Relaxed structures: P63/mmc Zr(0001) on Pm-3m Sc3InN(111)

4 cells of Zr(0001) on 1 of Sc3InN(111), with [2-1-10] along [10-1]; the film is strained by −2.7% and −2.7% in the plane and +1.9% along its normal. The learned potential PET-MAD placed the film on the substrate, for up to three pairs of terminations. DFT then relaxed up to 6 Å on each side of the interface, with the rest of the substrate held and the rest of the film rigid, and the same atoms of each slab alone.

The interface (In5N5Sc15Zr20), relaxed in r2SCAN+rVV10:
45
Lattice="6.2975 0 0 -3.1488 5.4538 0 0 0 38.4" pbc="T T F"
In 3.156 1.816 7.566
Sc 1.625 4.57 7.645
Sc 0 1.76 7.652
Sc -1.615 4.571 7.653
N 3.147 5.448 8.916
Sc 1.571 0.909 10.195
Sc 4.723 0.906 10.196
In 0.002 3.634 10.165
Sc 3.15 3.634 10.196
N 3.149 1.816 11.47
In 0 0 12.745
Sc 3.149 0 12.745
Sc -1.574 2.727 12.745
Sc 1.574 2.727 12.745
N 0.001 3.635 14.024
Sc 0 1.821 15.307
In 3.149 1.818 15.302
Sc -1.572 4.544 15.306
Sc 1.572 4.543 15.307
N 0.001 0 16.579
In 0.001 3.636 17.846
Sc 1.561 0.901 17.894
Sc 4.737 0.901 17.895
Sc 3.149 3.651 17.894
N 3.149 1.818 19.084
Zr 3.15 0.017 20.472
Zr 1.589 2.719 20.473
Zr 4.71 2.719 20.472
Zr -3.145 5.452 20.758
Zr -0.004 3.638 23.064
Zr 1.605 0.926 23.168
Zr 4.697 0.924 23.172
Zr 3.149 3.6 23.168
Zr 3.145 0.002 25.808
Zr 6.294 0.002 25.808
Zr 1.571 2.729 25.808
Zr 4.72 2.729 25.808
Zr 1.568 0.908 28.45
Zr 4.717 0.908 28.45
Zr -0.006 3.635 28.45
Zr 3.143 3.635 28.45
Zr 1.549 2.725 30.912
Zr 4.698 2.725 30.912
Zr -0.025 5.452 30.912
Zr 3.124 5.452 30.912

The strained slab of P63/mmc Zr(0001) alone (Zr20), relaxed in r2SCAN+rVV10:
20
Lattice="6.2975 0 0 -3.1488 5.4538 0 0 0 24" pbc="T T F"
Zr 1.575 2.714 6.879
Zr 4.727 2.719 6.874
Zr -3.135 5.436 6.878
Zr 0.002 5.441 6.875
Zr 1.564 0.906 9.339
Zr 4.714 0.904 9.331
Zr -0.014 3.633 9.335
Zr 3.134 3.628 9.338
Zr -1.571 2.725 12.009
Zr 1.578 2.725 12.009
Zr -3.146 5.452 12.009
Zr 0.003 5.452 12.009
Zr 1.575 0.904 14.651
Zr 4.724 0.904 14.651
Zr 0 3.631 14.651
Zr 3.149 3.631 14.651
Zr 1.556 2.721 17.114
Zr 4.704 2.721 17.114
Zr -0.019 5.447 17.114
Zr 3.13 5.447 17.114

The interface (In5N5Sc15Zr20), relaxed in r2SCAN+rVV10:
45
Lattice="6.2975 0 0 -3.1488 5.4538 0 0 0 38.4" pbc="T T F"
N 3.146 5.452 7.143
Sc 1.546 0.886 7.937
Sc 4.755 0.889 7.947
Sc 3.148 3.667 7.938
In 0.001 3.631 8.15
N 3.148 1.811 9.347
Sc 1.576 2.724 10.583
Sc 4.722 2.726 10.582
Sc 0.001 5.453 10.584
In -3.148 5.452 10.67
N 0 3.633 11.912
Sc 0 1.818 13.178
In 3.149 1.818 13.178
Sc -1.574 4.545 13.178
Sc 1.574 4.545 13.178
N 0 0 14.465
Sc 1.571 0.907 15.752
Sc 4.728 0.906 15.752
In 0.001 3.636 15.761
Sc 3.149 3.64 15.751
N 3.151 1.817 16.973
Sc 3.15 0.015 18.32
Sc 1.589 2.719 18.322
Sc 4.71 2.72 18.32
In -3.147 5.453 18.31
Zr 1.577 0.912 20.973
Zr 4.712 0.916 20.968
Zr 3.148 3.632 20.973
Zr -0.002 3.637 21.089
Zr 6.291 0.005 23.526
Zr 3.145 0.024 23.609
Zr 1.589 2.72 23.613
Zr 4.702 2.72 23.609
Zr 1.578 0.908 26.222
Zr 4.726 0.908 26.222
Zr 0.003 3.635 26.222
Zr 3.152 3.635 26.222
Zr -1.57 2.722 28.864
Zr 1.579 2.722 28.864
Zr -3.144 5.449 28.864
Zr 0.005 5.449 28.864
Zr 1.57 0.887 31.326
Zr 4.719 0.887 31.326
Zr -0.004 3.614 31.326
Zr 3.145 3.614 31.326
